Relaxed structures from a DFT study of CH3NC(CH2)NCH2 adsorbed on Si-terminated MnP-type RhSi(011) (axes b < a < c)

They can include metastable forms and reference structures, such as a clean host or a free molecule. Learned potentials proposed many of the starting structures, and made any amorphous part.

A slab (C4H7N2Rh48Si48), relaxed in rev-vdW-DF2 with the first 48 atoms held:
109
Lattice="13.2151 0 0 -5.5688 11.9845 0 0 0 25" pbc="T T F"
Si 12.645 1.027 6
Si 5.431 1.414 6
Si 7.949 4.023 6
Si 0.735 4.41 6
Si 3.253 7.019 6
Si 9.255 7.406 6
Si -1.443 10.016 6
Si 4.559 10.403 6
Rh 10.353 0.718 6.726
Rh 1.421 2.201 6.726
Rh 5.657 3.714 6.726
Rh 9.94 5.197 6.726
Rh 0.961 6.71 6.726
Rh 5.244 8.194 6.726
Rh -3.735 9.707 6.726
Rh 0.548 11.19 6.726
Rh 3.475 0.243 6.992
Rh 7.711 1.756 6.992
Rh -1.221 3.239 6.992
Rh 3.015 4.752 6.992
Rh 7.298 6.235 6.992
Rh -1.681 7.748 6.992
Rh 2.602 9.231 6.992
Rh 6.838 10.744 6.992
Si 3.701 2.543 7.718
Si 9.702 2.93 7.718
Si -0.995 5.539 7.718
Si 5.006 5.926 7.718
Si 7.524 8.535 7.718
Si 0.31 8.922 7.718
Si 2.828 11.531 7.718
Si -4.386 11.918 7.718
Si 0.161 2.173 8.795
Si 6.162 2.559 8.795
Si 8.68 5.169 8.795
Si 1.466 5.556 8.795
Si 3.984 8.165 8.795
Si -3.23 8.552 8.795
Si -0.712 11.161 8.795
Si 5.289 11.548 8.795
Rh 6.848 0.35 9.521
Rh 11.084 1.863 9.521
Rh 2.152 3.346 9.521
Rh 6.388 4.859 9.521
Rh -2.544 6.343 9.521
Rh 1.692 7.856 9.521
Rh 5.975 9.339 9.521
Rh -3.004 10.852 9.521
Rh 4.224 1.392 9.731
Rh -0.47 4.389 9.728
Rh 3.745 5.92 9.733
Rh 8.046 7.388 9.734
Rh -0.945 8.916 9.74
Rh 7.565 11.91 9.728
Rh 8.44 2.926 9.752
Rh 3.368 10.395 9.753
Si 9.131 0.735 10.472
Si 1.925 1.083 10.476
Si 4.422 3.707 10.461
Si 10.469 4.072 10.463
Si -0.264 6.7 10.486
Si 5.757 7.062 10.481
Si 8.258 9.696 10.478
Si 1.065 10.056 10.513
Si 6.994 3.8 11.637
Si 4.725 9.373 11.638
Si 5.637 0.412 11.661
Si 11.642 0.802 11.694
Si 0.903 3.452 11.663
Si 9.449 6.47 11.666
Si 2.297 6.78 11.669
Si -2.369 9.78 11.67
Rh 6.834 10.55 12.231
Rh 3.317 0.167 12.254
Rh 7.658 1.598 12.274
Rh -1.399 3.159 12.254
Rh 3.011 4.563 12.254
Rh 7.144 6.155 12.265
Rh -1.673 7.573 12.271
Rh 2.412 9.112 12.299
Rh 9.219 4.167 12.435
Rh 4.122 11.486 12.399
Rh 0.695 1.157 12.491
Rh 5.011 2.624 12.459
Rh 0.311 5.621 12.5
Rh 4.537 7.135 12.507
Rh 8.842 8.634 12.509
Rh -0.143 10.163 12.537
Si 2.7 2.333 13.027
Si 5.238 4.927 13.036
Si -1.996 5.32 13.046
Si 6.545 8.317 13.039
Si -4.153 10.94 13.022
Si 0.547 7.918 13.086
Si 9.896 1.993 13.197
Si 1.88 11.287 13.21
C 7.212 1.466 14.444
H 6.131 1.371 14.609
C 4.41 11.05 14.721
N 7.867 0.229 14.797
C 9.236 0.253 14.912
N 9.87 1.505 14.94
H 7.623 2.349 14.943
H 3.923 10.09 14.906
H 5.478 11.074 14.936
H 11.963 1.054 15.256
C 11.121 1.618 15.701
H 11.412 2.677 15.725
H 10.958 1.267 16.73

A slab (C4H7N2Rh48Si48), relaxed in rev-vdW-DF2 with the first 48 atoms held:
109
Lattice="13.2151 0 0 -5.5688 11.9845 0 0 0 25" pbc="T T F"
Si 12.645 1.027 6
Si 5.431 1.414 6
Si 7.949 4.023 6
Si 0.735 4.41 6
Si 3.253 7.019 6
Si 9.255 7.406 6
Si -1.443 10.016 6
Si 4.559 10.403 6
Rh 10.353 0.718 6.726
Rh 1.421 2.201 6.726
Rh 5.657 3.714 6.726
Rh 9.94 5.197 6.726
Rh 0.961 6.71 6.726
Rh 5.244 8.194 6.726
Rh -3.735 9.707 6.726
Rh 0.548 11.19 6.726
Rh 3.475 0.243 6.992
Rh 7.711 1.756 6.992
Rh -1.221 3.239 6.992
Rh 3.015 4.752 6.992
Rh 7.298 6.235 6.992
Rh -1.681 7.748 6.992
Rh 2.602 9.231 6.992
Rh 6.838 10.744 6.992
Si 3.701 2.543 7.718
Si 9.702 2.93 7.718
Si -0.995 5.539 7.718
Si 5.006 5.926 7.718
Si 7.524 8.535 7.718
Si 0.31 8.922 7.718
Si 2.828 11.531 7.718
Si -4.386 11.918 7.718
Si 0.161 2.173 8.795
Si 6.162 2.559 8.795
Si 8.68 5.169 8.795
Si 1.466 5.556 8.795
Si 3.984 8.165 8.795
Si -3.23 8.552 8.795
Si -0.712 11.161 8.795
Si 5.289 11.548 8.795
Rh 6.848 0.35 9.521
Rh 11.084 1.863 9.521
Rh 2.152 3.346 9.521
Rh 6.388 4.859 9.521
Rh -2.544 6.343 9.521
Rh 1.692 7.856 9.521
Rh 5.975 9.339 9.521
Rh -3.004 10.852 9.521
Rh 4.224 1.397 9.73
Rh 8.435 2.927 9.728
Rh -0.471 4.391 9.732
Rh 8.055 7.383 9.706
Rh -0.952 8.913 9.73
Rh 3.353 10.38 9.729
Rh 7.568 11.914 9.718
Rh 3.763 5.954 9.774
Si 9.12 0.711 10.467
Si 1.927 1.084 10.488
Si 4.426 3.724 10.497
Si 10.443 4.077 10.471
Si -0.275 6.697 10.475
Si 5.791 7.082 10.479
Si 8.246 9.698 10.458
Si 1.056 10.069 10.476
Si 5.598 0.441 11.659
Si 11.703 0.783 11.656
Si 0.921 3.447 11.673
Si 6.935 3.819 11.722
Si 9.406 6.441 11.652
Si 2.281 6.743 11.667
Si 4.77 9.387 11.7
Si -2.393 9.78 11.67
Rh 7.697 1.575 12.236
Rh -1.396 3.157 12.247
Rh 7.112 6.169 12.204
Rh -1.703 7.561 12.242
Rh 2.429 9.136 12.234
Rh 6.83 10.559 12.2
Rh 3.294 0.152 12.257
Rh 2.995 4.531 12.261
Rh 8.82 8.614 12.448
Rh 0.705 1.161 12.501
Rh 4.997 2.599 12.454
Rh 9.207 4.152 12.479
Rh 0.291 5.622 12.499
Rh 4.459 7.081 12.489
Rh -0.162 10.142 12.502
Rh 4.135 11.604 12.471
Si 9.921 1.936 13.016
Si -2.018 5.328 13.033
Si 0.518 7.928 13.035
Si -4.191 10.912 13.038
Si 1.841 11.324 13.016
Si 2.705 2.334 13.081
Si 5.229 4.906 13.322
Si 6.557 8.338 13.259
C 4.155 7.419 14.657
H 3.804 8.449 14.774
H 3.387 6.687 14.929
N 6.353 8.306 15.012
C 5.479 7.198 15.226
C 5.278 4.886 15.289
H 4.208 4.844 15.581
N 5.993 6.072 15.624
H 8.128 9.277 15.56
H 5.783 3.987 15.669
C 7.491 8.454 15.917
H 8.092 7.532 15.976
H 7.128 8.7 16.926

A slab (C4H7N2Rh48Si48), relaxed in rev-vdW-DF2 with the first 48 atoms held:
109
Lattice="13.2151 0 0 -5.5688 11.9845 0 0 0 25" pbc="T T F"
Si 12.645 1.027 6
Si 5.431 1.414 6
Si 7.949 4.023 6
Si 0.735 4.41 6
Si 3.253 7.019 6
Si 9.255 7.406 6
Si -1.443 10.016 6
Si 4.559 10.403 6
Rh 10.353 0.718 6.726
Rh 1.421 2.201 6.726
Rh 5.657 3.714 6.726
Rh 9.94 5.197 6.726
Rh 0.961 6.71 6.726
Rh 5.244 8.194 6.726
Rh -3.735 9.707 6.726
Rh 0.548 11.19 6.726
Rh 3.475 0.243 6.992
Rh 7.711 1.756 6.992
Rh -1.221 3.239 6.992
Rh 3.015 4.752 6.992
Rh 7.298 6.235 6.992
Rh -1.681 7.748 6.992
Rh 2.602 9.231 6.992
Rh 6.838 10.744 6.992
Si 3.701 2.543 7.718
Si 9.702 2.93 7.718
Si -0.995 5.539 7.718
Si 5.006 5.926 7.718
Si 7.524 8.535 7.718
Si 0.31 8.922 7.718
Si 2.828 11.531 7.718
Si -4.386 11.918 7.718
Si 0.161 2.173 8.795
Si 6.162 2.559 8.795
Si 8.68 5.169 8.795
Si 1.466 5.556 8.795
Si 3.984 8.165 8.795
Si -3.23 8.552 8.795
Si -0.712 11.161 8.795
Si 5.289 11.548 8.795
Rh 6.848 0.35 9.521
Rh 11.084 1.863 9.521
Rh 2.152 3.346 9.521
Rh 6.388 4.859 9.521
Rh -2.544 6.343 9.521
Rh 1.692 7.856 9.521
Rh 5.975 9.339 9.521
Rh -3.004 10.852 9.521
Rh 4.222 1.395 9.727
Rh 8.437 2.921 9.74
Rh -0.47 4.4 9.741
Rh 3.742 5.922 9.736
Rh 8.048 7.39 9.732
Rh 3.359 10.386 9.743
Rh 7.568 11.909 9.737
Rh -0.939 8.939 9.764
Si 9.1 0.728 10.479
Si 1.926 1.088 10.479
Si 4.424 3.706 10.479
Si 10.449 4.082 10.487
Si -0.286 6.714 10.5
Si 5.758 7.071 10.46
Si 8.238 9.698 10.485
Si 1.092 10.079 10.474
Si 4.778 9.457 11.616
Si -2.447 9.748 11.648
Si 5.635 0.438 11.665
Si 11.71 0.815 11.67
Si 0.908 3.464 11.669
Si 7 3.77 11.668
Si 9.423 6.442 11.666
Si 2.239 6.805 11.692
Rh 3.303 0.153 12.234
Rh 7.695 1.561 12.301
Rh -1.388 3.173 12.276
Rh 2.997 4.58 12.257
Rh 7.122 6.149 12.253
Rh -1.733 7.538 12.275
Rh 2.536 9.132 12.268
Rh 6.824 10.579 12.279
Rh -0.262 10.093 12.419
Rh 0.716 1.166 12.506
Rh 5.004 2.626 12.497
Rh 9.217 4.149 12.495
Rh 0.295 5.643 12.5
Rh 4.526 7.144 12.458
Rh 8.807 8.626 12.509
Rh 4.142 11.632 12.455
Si 2.708 2.341 13.024
Si 5.225 4.938 13.03
Si 6.52 8.323 13.031
Si 9.924 1.939 13.058
Si -2.019 5.338 13.074
Si -4.169 10.938 13.055
Si 1.843 11.303 13.134
Si 0.413 7.945 13.263
C 3.136 9.089 14.502
C -0.176 10.659 14.545
H 3.837 9.908 14.695
H -0.502 11.695 14.686
H 3.563 8.116 14.759
N 1.235 10.533 14.764
C 1.767 9.289 14.879
N 0.899 8.201 15.002
H -0.791 9.932 15.088
H 2.221 6.501 15.267
H 0.546 6.315 15.831
C 1.379 7.028 15.75
H 1.678 7.336 16.763

A slab (C4H7N2Rh48Si48), relaxed in rev-vdW-DF2 with the first 48 atoms held:
109
Lattice="13.2151 0 0 -5.5688 11.9845 0 0 0 25" pbc="T T F"
Si 12.645 1.027 6
Si 5.431 1.414 6
Si 7.949 4.023 6
Si 0.735 4.41 6
Si 3.253 7.019 6
Si 9.255 7.406 6
Si -1.443 10.016 6
Si 4.559 10.403 6
Rh 10.353 0.718 6.726
Rh 1.421 2.201 6.726
Rh 5.657 3.714 6.726
Rh 9.94 5.197 6.726
Rh 0.961 6.71 6.726
Rh 5.244 8.194 6.726
Rh -3.735 9.707 6.726
Rh 0.548 11.19 6.726
Rh 3.475 0.243 6.992
Rh 7.711 1.756 6.992
Rh -1.221 3.239 6.992
Rh 3.015 4.752 6.992
Rh 7.298 6.235 6.992
Rh -1.681 7.748 6.992
Rh 2.602 9.231 6.992
Rh 6.838 10.744 6.992
Si 3.701 2.543 7.718
Si 9.702 2.93 7.718
Si -0.995 5.539 7.718
Si 5.006 5.926 7.718
Si 7.524 8.535 7.718
Si 0.31 8.922 7.718
Si 2.828 11.531 7.718
Si -4.386 11.918 7.718
Si 0.161 2.173 8.795
Si 6.162 2.559 8.795
Si 8.68 5.169 8.795
Si 1.466 5.556 8.795
Si 3.984 8.165 8.795
Si -3.23 8.552 8.795
Si -0.712 11.161 8.795
Si 5.289 11.548 8.795
Rh 6.848 0.35 9.521
Rh 11.084 1.863 9.521
Rh 2.152 3.346 9.521
Rh 6.388 4.859 9.521
Rh -2.544 6.343 9.521
Rh 1.692 7.856 9.521
Rh 5.975 9.339 9.521
Rh -3.004 10.852 9.521
Rh 8.439 2.924 9.727
Rh -0.467 4.39 9.734
Rh 3.745 5.932 9.679
Rh 8.041 7.385 9.743
Rh -0.952 8.915 9.727
Rh 3.353 10.384 9.732
Rh 7.575 11.914 9.738
Rh 4.23 1.401 9.75
Si 4.447 3.723 10.418
Si 9.131 0.709 10.475
Si 1.938 1.082 10.523
Si 10.448 4.079 10.478
Si -0.272 6.701 10.471
Si 5.749 7.06 10.511
Si 8.252 9.698 10.488
Si 1.058 10.062 10.478
Si 2.315 6.788 11.641
Si 5.603 0.404 11.654
Si 11.731 0.798 11.675
Si 0.962 3.428 11.712
Si 6.949 3.812 11.695
Si 9.404 6.455 11.674
Si 4.754 9.448 11.672
Si -2.389 9.798 11.675
Rh 3.03 4.582 12.066
Rh 7.708 1.564 12.227
Rh -1.688 7.569 12.247
Rh 3.299 0.163 12.306
Rh -1.376 3.17 12.258
Rh 7.101 6.143 12.308
Rh 2.447 9.152 12.254
Rh 6.845 10.571 12.273
Rh 5.021 2.517 12.443
Rh 0.738 1.191 12.534
Rh 9.217 4.16 12.491
Rh 0.321 5.624 12.479
Rh 4.518 7.155 12.522
Rh 8.834 8.632 12.502
Rh -0.153 10.134 12.506
Rh 4.151 11.629 12.497
Si 9.936 1.955 13.011
Si -1.99 5.341 13.024
Si 0.55 7.92 13.037
Si 1.853 11.316 13.039
Si 6.527 8.323 13.069
Si -4.148 10.941 13.081
Si 5.113 4.95 13.226
Si 2.766 2.396 13.293
C 5.548 2.796 14.546
H 6.639 2.869 14.594
N 4.92 4.035 14.818
N 2.792 2.922 15.002
H 5.141 1.937 15.092
C 3.591 4.032 15.331
H 1.157 1.736 15.561
H 0.808 3.483 15.589
C 1.583 2.721 15.8
C 3.181 5.094 16.065
H 3.898 5.863 16.341
H 2.153 5.196 16.406
H 1.833 2.759 16.871

A slab (C4H7N2Rh48Si48), relaxed in rev-vdW-DF2 with the first 48 atoms held:
109
Lattice="13.2151 0 0 -5.5688 11.9845 0 0 0 25" pbc="T T F"
Si 12.645 1.027 6
Si 5.431 1.414 6
Si 7.949 4.023 6
Si 0.735 4.41 6
Si 3.253 7.019 6
Si 9.255 7.406 6
Si -1.443 10.016 6
Si 4.559 10.403 6
Rh 10.353 0.718 6.726
Rh 1.421 2.201 6.726
Rh 5.657 3.714 6.726
Rh 9.94 5.197 6.726
Rh 0.961 6.71 6.726
Rh 5.244 8.194 6.726
Rh -3.735 9.707 6.726
Rh 0.548 11.19 6.726
Rh 3.475 0.243 6.992
Rh 7.711 1.756 6.992
Rh -1.221 3.239 6.992
Rh 3.015 4.752 6.992
Rh 7.298 6.235 6.992
Rh -1.681 7.748 6.992
Rh 2.602 9.231 6.992
Rh 6.838 10.744 6.992
Si 3.701 2.543 7.718
Si 9.702 2.93 7.718
Si -0.995 5.539 7.718
Si 5.006 5.926 7.718
Si 7.524 8.535 7.718
Si 0.31 8.922 7.718
Si 2.828 11.531 7.718
Si -4.386 11.918 7.718
Si 0.161 2.173 8.795
Si 6.162 2.559 8.795
Si 8.68 5.169 8.795
Si 1.466 5.556 8.795
Si 3.984 8.165 8.795
Si -3.23 8.552 8.795
Si -0.712 11.161 8.795
Si 5.289 11.548 8.795
Rh 6.848 0.35 9.521
Rh 11.084 1.863 9.521
Rh 2.152 3.346 9.521
Rh 6.388 4.859 9.521
Rh -2.544 6.343 9.521
Rh 1.692 7.856 9.521
Rh 5.975 9.339 9.521
Rh -3.004 10.852 9.521
Rh 8.442 2.915 9.731
Rh -0.47 4.398 9.74
Rh 3.739 5.92 9.73
Rh 8.052 7.389 9.734
Rh -0.955 8.921 9.732
Rh 3.359 10.389 9.701
Rh 7.568 11.908 9.73
Rh 4.217 1.387 9.778
Si 1.064 10.087 10.44
Si 9.114 0.704 10.498
Si 1.924 1.079 10.48
Si 4.425 3.719 10.46
Si 10.449 4.079 10.491
Si -0.266 6.706 10.521
Si 5.752 7.072 10.469
Si 8.239 9.698 10.463
Si 4.717 9.447 11.649
Si -2.425 9.741 11.619
Si 5.678 0.408 11.671
Si 11.699 0.79 11.673
Si 0.911 3.469 11.666
Si 7.03 3.766 11.668
Si 9.463 6.434 11.671
Si 2.258 6.807 11.715
Rh 2.42 9.148 12.131
Rh 7.14 6.149 12.244
Rh 6.818 10.557 12.243
Rh 7.711 1.558 12.272
Rh -1.376 3.152 12.267
Rh 3.012 4.581 12.251
Rh -1.676 7.538 12.27
Rh 5.013 2.616 12.445
Rh -0.217 10.08 12.401
Rh 3.401 0.083 12.458
Rh 0.748 1.141 12.504
Rh 9.246 4.154 12.514
Rh 0.33 5.64 12.53
Rh 4.526 7.148 12.48
Rh 8.818 8.611 12.475
Rh 4.124 11.604 12.504
Si 2.713 2.358 13.008
Si 5.244 4.93 13.007
Si 6.512 8.322 13.028
Si -4.183 10.905 13.019
Si 9.921 1.923 13.06
Si -1.977 5.34 13.093
Si 0.584 7.974 13.32
Si 1.845 11.239 13.253
C -1.344 11.663 14.48
H 4.999 0.445 14.645
N -0.915 10.318 14.628
C 0.331 9.991 14.981
N 1.394 10.903 14.959
H -2.232 11.84 15.1
C 0.59 8.529 15.198
H -0.237 8.037 15.727
H 1.551 8.314 15.679
H 3.097 9.918 15.837
H 3.081 11.698 15.901
C 2.448 10.801 15.974
H 2.006 10.771 16.98
